Relaxed point defects in CuCNS (R3m)

Each is one defect in a periodic cell, named by the atoms that it adds and removes. Nearby atoms may have rearranged, and its site needn't be the most stable one. Unless it was free, the lattice is the bulk crystal's, which may come from another functional.

One interstitial Al atom (AlC12Cu12N12S12, atomic moments summing to 0.9 μB), loosely relaxed in r2SCAN:
49
Lattice="-7.5766 2.1872 -5.4589 -1.8942 -7.6552 -5.4589 -9.4708 1.0936 5.4589" pbc="T T T"
N -9.213 -5.308 -9.003
C -9.315 -5.403 -7.842
S -7.732 -2.105 -6.294
S -9.409 -5.564 -6.2
S -11.32 -2.381 -6.19
S -5.791 -5.352 -6.115
Cu -9.665 -0.904 -5.518
Cu -1.924 -7.552 -5.433
Cu -11.257 -4.525 -5.368
Cu -15.306 -4.405 -5.358
Cu -3.862 -4.358 -5.417
Cu -7.686 -4.217 -5.443
Cu -13.236 -1.372 -5.396
N -5.567 -0.659 -3.914
N -9.337 -1.34 -3.677
N -7.588 -4.241 -3.566
N -16.978 -1.087 -3.643
N -3.855 -4.56 -3.549
N -11.217 -4.413 -3.496
N -15.263 -4.259 -3.478
N -13.267 -1.679 -3.527
N -5.915 -7.121 -3.117
C -2.532 -1.965 -2.958
C -4.845 -0.503 -3.012
C -9.281 -1.278 -2.511
C -17.068 -1.088 -2.479
C -3.819 -4.596 -2.38
C -7.576 -4.351 -2.402
C -13.313 -1.45 -2.383
C -11.305 -4.353 -2.332
C -15.26 -4.269 -2.308
C -11.513 2.442 -1.985
Al -3.707 -1.205 -1.579
S -9.271 -1.153 -0.865
S -15.259 2.282 -0.86
S -7.572 -4.461 -0.753
S -13.334 -1.094 -0.774
S -11.394 -4.272 -0.686
S -11.393 2.085 -0.38
Cu -15.316 0.042 -0.283
S -5.454 -1.355 -0.217
S -2.084 -0.849 -0.155
Cu -11.24 -0.187 -0.245
Cu -9.414 -3.298 -0.058
Cu -7.34 -0.142 -0.098
Cu -3.987 0.255 0.483
N -11.291 -0.743 1.587
N -7.652 0.148 1.779
C -7.655 0.174 2.948

One interstitial Al atom (AlC12Cu12N12S12, charge +2, atomic moments summing to 0.6 μB), loosely relaxed in r2SCAN:
49
Lattice="-7.5766 2.1872 -5.4589 -1.8942 -7.6552 -5.4589 -9.4708 1.0936 5.4589" pbc="T T T"
N -9.462 -5.466 -8.989
C -9.482 -5.477 -7.819
S -9.533 -5.503 -6.158
S -5.69 -5.538 -6.23
S -11.387 -2.196 -6.217
S -7.643 -2.17 -6.234
Cu -15.152 -4.376 -5.461
Cu -7.654 -4.424 -5.544
Cu -9.52 -1.064 -5.454
Cu -11.408 -4.397 -5.426
Cu -13.29 -1.112 -5.384
Cu -7.616 2.161 -5.409
Al -5.648 -3.266 -4.271
N -15.122 -4.287 -3.592
N -11.364 -4.299 -3.55
N -7.228 -4.183 -3.603
N -4.06 -4.191 -3.562
N -5.659 -1.43 -3.565
N -16.957 -1.117 -3.596
N -9.46 -1.121 -3.579
N -11.383 2.204 -3.581
N -13.377 -1.159 -3.519
C -15.14 -4.33 -2.423
C -11.367 -4.342 -2.381
C -7.436 -4.3 -2.42
C -3.891 -4.31 -2.375
C -5.68 -1.221 -2.377
C -17.005 -1.113 -2.427
C -13.303 -1.12 -2.354
C -9.463 -1.114 -2.409
C -11.379 2.198 -2.411
S -7.589 -4.385 -0.816
S -9.465 -1.119 -0.752
S -5.698 -1.109 -0.762
S -11.382 2.201 -0.754
S -11.332 -4.409 -0.722
S -1.904 -1.101 -0.733
S -13.167 -1.045 -0.711
S -15.162 2.228 -0.72
Cu -13.202 -3.343 -0.064
Cu -15.183 0.071 -0.068
Cu -9.47 -3.286 -0.006
Cu -3.786 -0.062 0.004
Cu -7.615 -0.025 0.034
Cu -11.257 0.061 0.026
N -11.308 0.031 1.9
N -7.508 -0.036 1.911
C -11.337 0.013 3.069
C -7.546 -0.019 3.079

One interstitial Al atom (AlC12Cu12N12S12, charge -3), loosely relaxed in r2SCAN:
49
Lattice="-7.5766 2.1872 -5.4589 -1.8942 -7.6552 -5.4589 -9.4708 1.0936 5.4589" pbc="T T T"
N -9.589 -5.093 -9.087
C -9.962 -4.543 -8.056
C -10.79 -3.256 -7.981
S -9.393 -5.205 -6.353
S -11.159 -2.536 -6.359
S -5.6 -5.586 -6.24
S -7.444 -2.153 -6.128
Cu -15.192 -4.327 -5.476
Cu -11.298 -4.599 -5.35
Cu -9.494 -1.387 -5.414
Cu -7.608 2.096 -5.403
Cu -7.019 -4.177 -5.06
N -13.115 -1.117 -4.384
N -8.034 -4.723 -3.563
N -15.185 -4.39 -3.598
N -3.729 -4.88 -3.537
N -11.495 -4.412 -3.521
Al -5.006 -3.509 -3.532
N -9.488 -1.188 -3.535
N -16.935 -1.031 -3.492
N -6.008 -0.362 -3.547
N -11.374 2.145 -3.507
C -13.071 -0.714 -3.278
C -8.132 -4.704 -2.383
C -15.162 -4.466 -2.428
C -11.347 -4.337 -2.362
C -9.543 -1.135 -2.365
C -5.857 -0.56 -2.399
C -16.945 -1.055 -2.319
C -11.424 2.105 -2.336
S -7.607 -4.378 -0.852
Cu -5.397 -3.392 -0.895
S -5.714 -1.029 -0.836
S -15.169 2.246 -0.848
S -11.214 -4.409 -0.726
S -9.569 -1.075 -0.716
S -11.447 2.086 -0.689
S -1.89 -1.234 -0.593
Cu -13.109 -3.572 -0.02
Cu -8.151 0.57 -0.005
Cu -9.384 -3.255 0.083
Cu -3.832 -0.076 0.063
Cu -15.107 0.171 0.08
S -13.389 -1.271 0.248
Cu -11.478 -0.099 0.22
N -7.825 0.116 1.799
N -11.087 0.171 2.074
C -7.698 0.096 2.965
C -11.203 0.038 3.235

One interstitial P atom (C12Cu12N12PS12, charge -3), loosely relaxed in r2SCAN:
49
Lattice="-7.5766 2.1872 -5.4589 -1.8942 -7.6552 -5.4589 -9.4708 1.0936 5.4589" pbc="T T T"
Cu -9.383 -5.367 -10.738
N -9.13 -5.273 -8.896
C -9.294 -5.333 -7.736
S -12.352 -2.787 -6.549
S -5.83 -5.356 -6.191
S -7.686 -2.066 -6.159
S -9.497 -5.416 -6.103
Cu -15.177 -4.522 -5.415
Cu -11.328 -4.305 -5.362
Cu -7.623 -4.208 -5.372
Cu -10.01 -0.141 -5.384
Cu -5.775 -1.122 -5.254
Cu -12.548 -0.961 -5.322
N -3.946 -4.74 -3.694
N -9.55 -0.778 -3.721
N -15.196 -4.369 -3.539
N -11.227 -4.386 -3.504
N -7.637 -4.257 -3.495
N -13.05 -1.058 -3.539
N -16.93 -0.924 -3.505
N -5.477 -1.181 -3.413
N -11.443 2.335 -3.424
C -2.326 -1.856 -2.904
C -3.938 -4.24 -2.575
C -9.402 -0.957 -2.569
C -15.276 -4.322 -2.368
C -13.227 -1.112 -2.38
C -7.762 -4.396 -2.335
C -11.247 -4.297 -2.332
C -5.023 -1.475 -2.323
C -16.978 -0.984 -2.333
C -11.476 2.156 -2.266
P -3.479 -2.63 -1.81
S -9.288 -1.074 -0.932
S -1.77 -0.408 -0.853
S -7.883 -4.55 -0.717
S -11.333 -4.17 -0.699
S -13.396 -1.161 -0.75
S -15.212 2.101 -0.711
S -5.582 -1.053 -0.593
S -11.476 1.915 -0.636
Cu -11.299 -0.28 -0.29
Cu -13.276 -3.289 -0.041
Cu -7.437 0.011 0.026
Cu -9.443 -3.127 0.073
Cu -3.712 0.048 0.152
N -11.225 -0.548 1.553
N -7.643 0.004 1.924
C -7.637 -0.051 3.098

One interstitial P atom (C12Cu12N12PS12, charge -1), loosely relaxed in r2SCAN:
49
Lattice="-7.5766 2.1872 -5.4589 -1.8942 -7.6552 -5.4589 -9.4708 1.0936 5.4589" pbc="T T T"
N -9.602 -5.46 -9.085
C -9.628 -5.514 -7.915
S -9.535 -5.514 -6.277
S -11.366 -2.31 -6.243
S -7.626 -2.13 -6.2
S -5.706 -5.52 -6.129
Cu -11.41 -4.504 -5.493
Cu -9.556 -1.092 -5.463
Cu -15.215 -4.445 -5.37
Cu -3.783 -4.401 -5.421
Cu -5.694 -0.955 -5.318
Cu -6.499 -3.7 -4.81
P -5.016 -2.399 -3.736
N -13.142 -1.204 -3.733
N -3.447 -4.777 -3.566
N -11.392 -4.417 -3.619
N -17.069 -1.097 -3.559
N -9.519 -1.099 -3.582
N -11.46 2.124 -3.6
N -7.675 -4.479 -3.488
N -15.178 -4.392 -3.491
N -6.041 -0.323 -3.483
C -13.1 -1.194 -2.563
C -5.745 -1.197 -2.62
C -3.562 -4.699 -2.4
C -11.365 -4.422 -2.448
C -17.086 -1.083 -2.386
C -9.508 -1.136 -2.411
C -11.469 2.14 -2.428
C -7.76 -4.539 -2.317
C -15.186 -4.371 -2.319
S -5.807 -1.168 -0.867
S -13.21 -1.122 -0.906
S -11.366 -4.419 -0.8
S -9.488 -1.163 -0.761
S -2.008 -1.107 -0.797
S -11.452 2.149 -0.773
S -15.223 2.234 -0.796
S -7.638 -4.468 -0.673
Cu -5.681 -3.286 -0.145
Cu -9.508 -3.345 0.022
Cu -4.006 -0.114 -0.024
Cu -11.361 -0.044 -0.036
Cu -7.547 -0.013 -0.043
Cu -0.126 -0.035 -0.043
N -11.264 0.033 1.846
N -7.593 -0.002 1.839
C -11.353 0.007 3.013
C -7.604 0.015 3.01

One interstitial P atom (C12Cu12N12PS12, charge +1), loosely relaxed in r2SCAN:
49
Lattice="-7.5766 2.1872 -5.4589 -1.8942 -7.6552 -5.4589 -9.4708 1.0936 5.4589" pbc="T T T"
N -9.494 -5.414 -9.002
C -9.505 -5.405 -7.833
S -4.879 -6.069 -7.098
S -9.501 -5.424 -6.175
S -7.58 -2.194 -6.118
S -11.411 -2.205 -5.972
Cu -15.337 -4.273 -5.824
P -5.565 -5.154 -5.393
Cu -11.419 -4.425 -5.353
Cu -7.56 -4.362 -5.43
Cu -5.729 -1.032 -5.406
Cu -7.636 2.175 -5.424
Cu -9.447 -1.199 -5.31
Cu -13.277 -1.002 -5.342
Cu -3.577 -4.216 -5.117
N -15.726 -4.371 -3.978
N -11.342 2.175 -3.554
N -11.38 -4.384 -3.462
N -7.848 -4.139 -3.534
N -13.288 -1.077 -3.458
N -9.426 -1.077 -3.45
N -16.974 -1.042 -3.48
N -5.631 -1.03 -3.526
N -3.258 -4.062 -3.251
C -15.36 -4.712 -2.924
C -7.73 -4.154 -2.372
C -5.644 -1.057 -2.357
C -11.381 2.181 -2.385
C -11.333 -4.346 -2.293
C -17.02 -1.072 -2.313
C -13.292 -1.119 -2.288
C -9.5 -1.063 -2.284
C -3.521 -4.211 -2.119
S -15.299 2.136 -0.846
S -7.582 -4.237 -0.729
S -1.855 -1.273 -0.665
S -5.666 -1.03 -0.701
S -11.455 2.231 -0.732
S -11.281 -4.357 -0.634
S -13.31 -1.083 -0.628
S -9.544 -1.036 -0.635
Cu -7.599 0.034 -0.059
Cu -3.684 0.114 0.027
Cu -9.453 -3.202 0.109
Cu -11.433 0.063 0.09
N -7.619 -0.004 1.805
N -11.355 0.045 1.977
C -7.708 -0.061 2.967
C -11.343 -0.086 3.141

One interstitial P atom (C12Cu12N12PS12, charge -2, atomic moments summing to 0.8 μB), loosely relaxed in r2SCAN:
49
Lattice="-7.5766 2.1872 -5.4589 -1.8942 -7.6552 -5.4589 -9.4708 1.0936 5.4589" pbc="T T T"
Cu -9.39 -5.387 -10.768
N -9.177 -5.312 -8.909
C -9.322 -5.382 -7.748
S -12.229 -2.73 -6.548
S -5.865 -5.326 -6.173
S -7.71 -2.059 -6.161
S -9.49 -5.466 -6.109
Cu -3.85 -4.452 -5.486
Cu -15.22 -4.496 -5.399
Cu -11.374 -4.425 -5.423
Cu -7.676 -4.189 -5.37
Cu -9.94 -0.118 -5.363
Cu -12.63 -0.94 -5.308
Cu -5.802 -1.132 -5.248
N -3.804 -4.585 -3.662
N -9.518 -0.819 -3.711
N -15.205 -4.369 -3.522
N -11.293 -4.396 -3.546
N -7.642 -4.259 -3.488
N -13.129 -1.136 -3.528
N -16.978 -0.961 -3.513
N -5.441 -1.181 -3.414
N -11.455 2.405 -3.407
C -9.388 -1.001 -2.558
C -3.832 -4.186 -2.504
C -15.278 -4.309 -2.353
C -11.3 -4.334 -2.374
C -13.276 -1.179 -2.366
C -7.736 -4.388 -2.324
C -4.984 -1.43 -2.319
C -17.013 -1 -2.34
C -11.482 2.218 -2.252
P -3.351 -2.524 -1.814
S -9.302 -1.115 -0.924
S -1.833 -0.368 -0.827
S -7.802 -4.515 -0.695
S -11.343 -4.227 -0.733
S -13.398 -1.181 -0.73
S -15.211 2.094 -0.707
S -5.559 -1.07 -0.597
S -11.48 1.962 -0.624
Cu -11.32 -0.246 -0.352
Cu -7.441 -0.033 0.035
Cu -9.47 -3.188 0.063
Cu -3.772 0.112 0.177
N -11.138 -0.495 1.502
N -7.632 -0.028 1.927
C -11.718 -0.749 2.487
C -7.635 -0.067 3.1

One interstitial P atom (C12Cu12N12PS12, atomic moments summing to 0.7 μB), loosely relaxed in r2SCAN:
49
Lattice="-7.5766 2.1872 -5.4589 -1.8942 -7.6552 -5.4589 -9.4708 1.0936 5.4589" pbc="T T T"
N -9.601 -5.526 -8.955
C -9.589 -5.477 -7.788
S -9.519 -5.413 -6.136
S -7.586 -2.183 -6.134
S -11.39 -2.178 -5.989
P -5.6 -5.506 -5.831
Cu -15.242 -4.267 -5.619
Cu -7.463 -4.448 -5.545
Cu -7.59 2.138 -5.379
Cu -11.375 -4.374 -5.276
Cu -9.434 -1.12 -5.345
Cu -5.695 -1.126 -5.338
Cu -13.288 -1.009 -5.345
Cu -3.734 -4.509 -5.197
N -16.301 -3.611 -4.024
N -7.61 -4.185 -3.647
N -13.291 -1.106 -3.458
N -9.406 -1.052 -3.475
N -5.578 -1.032 -3.459
N -11.182 -4.341 -3.4
N -3.521 -4.296 -3.335
C -15.48 -4.134 -3.339
N -11.355 2.017 -3.293
C -7.579 -4.161 -2.479
S -14.37 -4.814 -2.346
C -13.298 -1.162 -2.287
C -9.462 -1.022 -2.308
C -5.598 -1.027 -2.288
C -17.001 -0.914 -2.318
C -11.197 -4.351 -2.229
C -3.656 -4.328 -2.173
C -11.393 2.095 -2.127
S -7.552 -4.217 -0.828
S -15.209 2.099 -0.756
S -9.509 -0.992 -0.66
S -11.23 -4.389 -0.577
S -13.301 -1.206 -0.632
S -1.896 -1.148 -0.633
S -5.646 -1.008 -0.633
S -11.437 2.206 -0.47
Cu -7.584 0.056 0.016
Cu -9.399 -3.153 0.098
Cu -11.467 -0.063 0.134
Cu -3.721 0.005 0.281
N -7.572 -0.001 1.889
N -9.368 -3.001 1.978
N -11.377 -0.162 2.009
C -7.621 -0.065 3.055
C -11.383 -0.135 3.179

One interstitial Be atom (BeC12Cu12N12S12, charge +2), loosely relaxed in r2SCAN:
49
Lattice="-7.5766 2.1872 -5.4589 -1.8942 -7.6552 -5.4589 -9.4708 1.0936 5.4589" pbc="T T T"
N -9.443 -5.47 -8.931
C -9.445 -5.475 -7.761
S -11.34 -2.249 -6.258
S -5.687 -5.546 -6.242
S -7.627 -2.2 -6.248
S -9.472 -5.484 -6.095
Cu -15.159 -4.447 -5.474
Cu -7.543 -4.387 -5.51
Cu -5.698 -1.183 -5.504
Cu -9.478 -1.063 -5.467
Cu -11.398 -4.462 -5.387
Cu -7.61 2.148 -5.359
Be -5.624 -3.258 -3.93
N -15.116 -4.312 -3.605
N -7.045 -4.082 -3.591
N -4.196 -4.103 -3.561
N -5.64 -1.595 -3.572
N -13.312 -1.173 -3.64
N -16.962 -1.128 -3.611
N -9.436 -1.112 -3.591
N -11.377 2.181 -3.595
N -11.395 -4.317 -3.51
C -13.277 -1.133 -2.474
C -15.139 -4.35 -2.436
C -7.355 -4.273 -2.445
C -3.967 -4.27 -2.395
C -5.672 -1.333 -2.401
C -17.006 -1.128 -2.443
C -9.442 -1.112 -2.421
C -11.367 2.177 -2.425
C -11.433 -4.346 -2.341
S -7.687 -4.459 -0.877
S -13.201 -1.071 -0.821
S -9.456 -1.122 -0.762
S -5.711 -1.097 -0.802
S -1.896 -1.105 -0.757
S -11.364 2.179 -0.766
S -11.415 -4.405 -0.678
S -15.186 2.133 -0.674
Cu -5.763 -3.376 -0.051
Cu -13.312 -3.259 -0.037
Cu -9.54 -3.279 -0.018
Cu -3.78 -0.074 -0.014
Cu -11.313 0.005 -0.008
Cu -7.641 -0.004 0.077
N -11.324 0.001 1.872
N -7.502 -0.085 1.954
C -11.342 -0.007 3.042
C -7.558 -0.092 3.124

One interstitial Be atom (BeC12Cu12N12S12), loosely relaxed in r2SCAN:
49
Lattice="-7.5766 2.1872 -5.4589 -1.8942 -7.6552 -5.4589 -9.4708 1.0936 5.4589" pbc="T T T"
N -9.316 -5.578 -8.971
C -9.345 -5.539 -7.801
S -7.981 -2.148 -6.418
S -5.64 -5.496 -6.277
S -11.495 -2.227 -6.237
S -9.396 -5.466 -6.147
Cu -7.453 -4.258 -5.581
Cu -15.086 -4.562 -5.496
Cu -9.742 -0.988 -5.47
Cu -11.293 -4.36 -5.435
Cu -7.449 2.042 -5.395
Cu -4.76 -3.624 -5.162
Be -6.418 -2.546 -4.156
N -13.291 -1.285 -3.694
N -11.21 -4.436 -3.561
N -15.05 -4.315 -3.634
N -3.926 -4.313 -3.6
N -7.432 -3.829 -3.62
N -9.553 -0.985 -3.602
N -11.173 2.282 -3.557
N -6.418 -1.398 -3.034
C -12.98 -1.247 -2.563
C -17.217 -1.076 -2.569
C -15.089 -4.359 -2.464
C -7.533 -4.215 -2.493
C -11.213 -4.535 -2.393
C -3.839 -4.408 -2.431
C -9.425 -1.048 -2.439
C -11.215 2.212 -2.389
C -6.038 -1.206 -1.936
S -12.748 -1.243 -0.952
S -7.622 -4.572 -0.914
S -11.284 -4.56 -0.752
S -9.262 -1.181 -0.798
S -1.829 -1.061 -0.778
S -11.239 2.151 -0.74
S -15.07 1.873 -0.621
S -5.599 -1.049 -0.381
Cu -14.825 -0.344 -0.271
Cu -9.444 -3.376 -0.125
Cu -5.866 -3.376 -0.083
Cu -11.082 -0.003 -0.016
Cu -3.614 0.059 0.021
Cu -7.621 0.088 0.154
N -9.417 -3.286 1.737
N -11.185 0.018 1.859
N -7.578 0.009 2.029
C -11.253 0.029 3.028
C -7.533 -0.128 3.189

One interstitial Be atom (BeC12Cu12N12S12, charge -2), loosely relaxed in r2SCAN:
49
Lattice="-7.5766 2.1872 -5.4589 -1.8942 -7.6552 -5.4589 -9.4708 1.0936 5.4589" pbc="T T T"
N -9.112 -5.309 -8.874
C -9.321 -5.367 -7.721
S -7.756 -2.269 -6.331
S -11.368 -2.027 -6.299
S -9.578 -5.431 -6.097
S -5.603 -5.275 -6.137
Cu -7.608 -4.409 -5.448
Cu -15.143 -4.3 -5.361
Cu -11.35 -4.166 -5.415
Cu -9.455 -0.871 -5.359
Cu -7.47 2.112 -5.245
N -6.034 -1.876 -3.975
N -3.485 -4.576 -3.608
N -7.669 -4.512 -3.569
N -13.339 -0.992 -3.597
N -15.109 -4.254 -3.484
N -11.272 -4.174 -3.543
N -9.43 -1.247 -3.523
N -11.193 2.385 -3.349
C -5.576 -2.325 -3.003
C -3.074 -1.527 -2.793
C -17.15 -1.155 -2.503
C -7.65 -4.492 -2.398
C -3.575 -4.507 -2.443
C -11.266 -4.291 -2.377
C -9.42 -1.16 -2.355
C -13.294 -1.136 -2.433
C -15.094 -4.201 -2.312
C -11.253 2.343 -2.179
Be -4.437 -1.902 -1.775
S -7.517 -4.366 -0.766
S -13.218 -1.131 -0.801
S -5.433 -0.426 -0.817
S -11.241 -4.42 -0.744
S -9.409 -1.062 -0.704
S -15.039 2.116 -0.654
S -1.655 -1.009 -0.634
S -11.317 2.243 -0.535
Cu -15.319 -0.059 -0.244
Cu -9.391 -3.268 -0.07
Cu -13.093 -3.307 -0.02
Cu -11.268 0.009 -0.036
Cu -7.476 -0.044 0.103
Cu -3.483 -0.354 0.328
Cu -5.733 -2.129 0.383
N -11.911 -0.208 1.707
N -9.463 -3.27 1.792
N -7.64 0.018 1.988
C -7.565 -0.011 3.158

One interstitial Be atom (BeC12Cu12N12S12, charge -3, atomic moments summing to 0.6 μB), loosely relaxed in r2SCAN:
49
Lattice="-7.5766 2.1872 -5.4589 -1.8942 -7.6552 -5.4589 -9.4708 1.0936 5.4589" pbc="T T T"
Cu -9.366 -5.454 -10.708
N -9.088 -5.273 -8.872
C -9.303 -5.347 -7.72
S -7.802 -2.257 -6.349
S -11.424 -2.082 -6.258
S -9.582 -5.44 -6.105
S -5.597 -5.229 -6.115
Cu -7.621 -4.394 -5.449
Cu -11.351 -4.204 -5.377
Cu -9.538 -0.9 -5.356
Cu -15.192 -4.31 -5.343
N -6.119 -1.878 -4.035
N -13 -1.126 -3.734
N -3.483 -4.562 -3.571
N -7.699 -4.514 -3.568
N -11.198 -4.359 -3.521
N -15.149 -4.256 -3.458
N -9.412 -1.288 -3.519
N -11.203 2.527 -3.297
C -5.631 -2.237 -3.04
C -3.103 -1.47 -2.788
C -12.828 -1.642 -2.659
C -17.193 -1.15 -2.516
C -7.695 -4.509 -2.396
C -3.579 -4.527 -2.403
C -11.259 -4.365 -2.351
C -9.42 -1.192 -2.351
C -15.115 -4.184 -2.286
C -11.288 2.419 -2.13
Be -4.514 -1.767 -1.829
S -13.247 -1.115 -0.948
S -7.562 -4.383 -0.766
S -5.429 -0.335 -0.789
S -11.303 -4.375 -0.715
S -9.446 -1.042 -0.704
S -1.66 -1.019 -0.558
S -15.088 2.126 -0.645
S -11.355 2.226 -0.5
Cu -15.208 -0.149 -0.357
Cu -9.421 -3.255 -0.081
Cu -11.428 -0.076 -0.091
Cu -13.104 -3.106 0.052
Cu -7.492 -0.123 0.11
Cu -3.461 -0.232 0.385
Cu -5.533 -1.998 0.501
N -11.91 -0.173 1.73
N -9.495 -3.261 1.781
N -7.663 0.013 1.997
C -7.596 0.006 3.17

One interstitial Be atom (BeC12Cu12N12S12, charge -1, atomic moments summing to 0.9 μB), loosely relaxed in r2SCAN:
49
Lattice="-7.5766 2.1872 -5.4589 -1.8942 -7.6552 -5.4589 -9.4708 1.0936 5.4589" pbc="T T T"
N -9.171 -5.332 -8.971
C -9.354 -5.381 -7.816
S -7.728 -2.293 -6.344
S -11.379 -2.01 -6.309
S -9.574 -5.429 -6.184
S -5.605 -5.295 -6.125
Cu -7.63 -4.433 -5.454
Cu -11.348 -4.184 -5.453
Cu -18.766 -4.333 -5.387
Cu -15.171 -4.284 -5.355
Cu -9.411 -0.951 -5.378
N -6.072 -1.808 -3.99
N -3.485 -4.589 -3.616
N -7.674 -4.511 -3.577
N -11.243 -4.166 -3.585
N -15.137 -4.273 -3.476
N -9.429 -1.254 -3.519
N -13.328 -1.019 -3.545
N -11.247 2.391 -3.292
C -5.617 -2.276 -3.028
C -3.068 -1.597 -2.715
C -3.562 -4.511 -2.451
C -17.161 -1.152 -2.521
C -7.645 -4.487 -2.407
C -11.241 -4.279 -2.42
C -13.276 -1.123 -2.377
C -9.426 -1.149 -2.354
C -15.106 -4.234 -2.305
C -11.297 2.317 -2.125
Be -4.489 -2.01 -1.768
S -11.237 -4.357 -0.78
S -7.491 -4.359 -0.773
S -5.387 -0.495 -0.76
S -13.22 -1.109 -0.743
S -9.399 -1.049 -0.704
S -15.032 2.126 -0.707
S -11.336 2.228 -0.483
S -1.661 -1.015 -0.401
Cu -15.325 -0.038 -0.278
Cu -9.359 -3.258 -0.081
Cu -13.108 -3.295 -0.021
Cu -11.269 -0.013 0.058
Cu -7.454 -0.038 0.051
Cu -5.772 -2.221 0.389
Cu -3.449 -0.184 0.36
N -9.469 -3.264 1.777
N -11.845 -0.251 1.836
N -7.615 0.064 1.934
C -7.552 0.028 3.102

One interstitial Be atom (BeC12Cu12N12S12, charge +1, atomic moments summing to 0.6 μB), loosely relaxed in r2SCAN:
49
Lattice="-7.5766 2.1872 -5.4589 -1.8942 -7.6552 -5.4589 -9.4708 1.0936 5.4589" pbc="T T T"
N -9.467 -5.432 -8.934
C -9.447 -5.462 -7.763
S -11.312 -2.284 -6.257
S -7.597 -2.203 -6.26
S -5.696 -5.56 -6.231
S -9.46 -5.52 -6.101
Cu -15.162 -4.46 -5.463
Cu -7.554 -4.394 -5.496
Cu -3.872 -4.339 -5.481
Cu -9.448 -1.07 -5.471
Cu -11.374 -4.487 -5.381
Cu -7.641 2.155 -5.361
Be -5.646 -3.214 -3.765
N -15.119 -4.325 -3.592
N -7.077 -4.1 -3.578
N -5.642 -1.615 -3.604
N -13.255 -1.315 -3.647
N -16.985 -1.123 -3.622
N -9.432 -1.121 -3.59
N -11.354 2.174 -3.582
N -11.386 -4.342 -3.504
N -4.216 -4.117 -3.546
C -5.663 -0.897 -2.592
C -13.235 -1.209 -2.482
C -17.027 -1.131 -2.453
C -15.153 -4.374 -2.423
C -7.382 -4.298 -2.43
C -3.96 -4.309 -2.386
C -9.44 -1.116 -2.419
C -11.354 2.17 -2.411
C -11.434 -4.354 -2.334
S -7.691 -4.474 -0.859
S -5.695 -1.198 -0.869
S -13.226 -1.065 -0.834
S -9.426 -1.093 -0.763
S -11.363 2.162 -0.752
S -11.429 -4.386 -0.674
S -1.929 -1.096 -0.747
S -15.207 2.167 -0.686
Cu -5.766 -3.314 -0.052
Cu -9.535 -3.256 -0.034
Cu -3.922 -0.106 -0.001
Cu -15.164 -0.02 -0.043
Cu -11.322 -0.037 -0.001
Cu -7.431 -0.08 0.06
N -11.323 -0.018 1.884
N -7.512 -0.044 1.943
C -11.349 -0.021 3.055
C -7.576 -0.043 3.112

One interstitial Be atom (BeC12Cu12N12S12, charge -4), loosely relaxed in r2SCAN:
49
Lattice="-7.5766 2.1872 -5.4589 -1.8942 -7.6552 -5.4589 -9.4708 1.0936 5.4589" pbc="T T T"
N -9.436 -4.982 -8.647
C -9.377 -5.247 -7.503
S -5.924 -5.68 -6.306
S -11.056 -2.494 -6.184
S -7.414 -2.222 -6.16
S -13.138 -5.382 -6.095
S -9.378 -5.66 -5.932
Cu -15.068 -4.316 -5.491
Cu -7.546 -4.339 -5.376
Cu -9.741 -0.993 -5.268
Cu -3.97 -5.615 -5.244
Cu -12.589 -1.289 -5.171
Cu -11.228 -4.358 -5.108
Cu -8.234 2.182 -4.799
N -4.349 -4.385 -3.872
N -6.457 -0.114 -3.842
N -15.137 -4.328 -3.622
N -7.555 -4.301 -3.503
N -13.378 -1.448 -3.48
N -9.257 -1.253 -3.468
N -16.933 -1.054 -3.499
C -5.698 -0.913 -3.415
N -11.235 2.428 -3.442
N -11.279 -4.748 -3.292
C -4.519 -3.485 -3.151
C -3.027 -1.269 -3.059
C -15.254 -4.4 -2.457
Be -4.581 -1.859 -2.468
C -7.606 -4.328 -2.332
C -13.359 -1.216 -2.326
C -9.256 -1.202 -2.296
C -16.9 -1.122 -2.328
C -11.257 2.398 -2.268
C -11.313 -4.544 -2.137
S -15.065 2.382 -0.873
S -1.574 -1.251 -0.753
S -7.528 -4.312 -0.701
S -9.241 -1.065 -0.651
S -13.185 -0.922 -0.726
S -5.232 -1.398 -0.566
S -11.349 -4.221 -0.534
Cu -11.107 0.047 -0.181
Cu -7.088 -0.324 -0.058
Cu -15.06 0.2 -0.119
Cu -9.388 -3.233 0.085
Cu -3.312 -0.417 0.299
N -11.649 0.073 1.631
N -7.285 -0.056 1.807
C -7.321 0.07 2.972
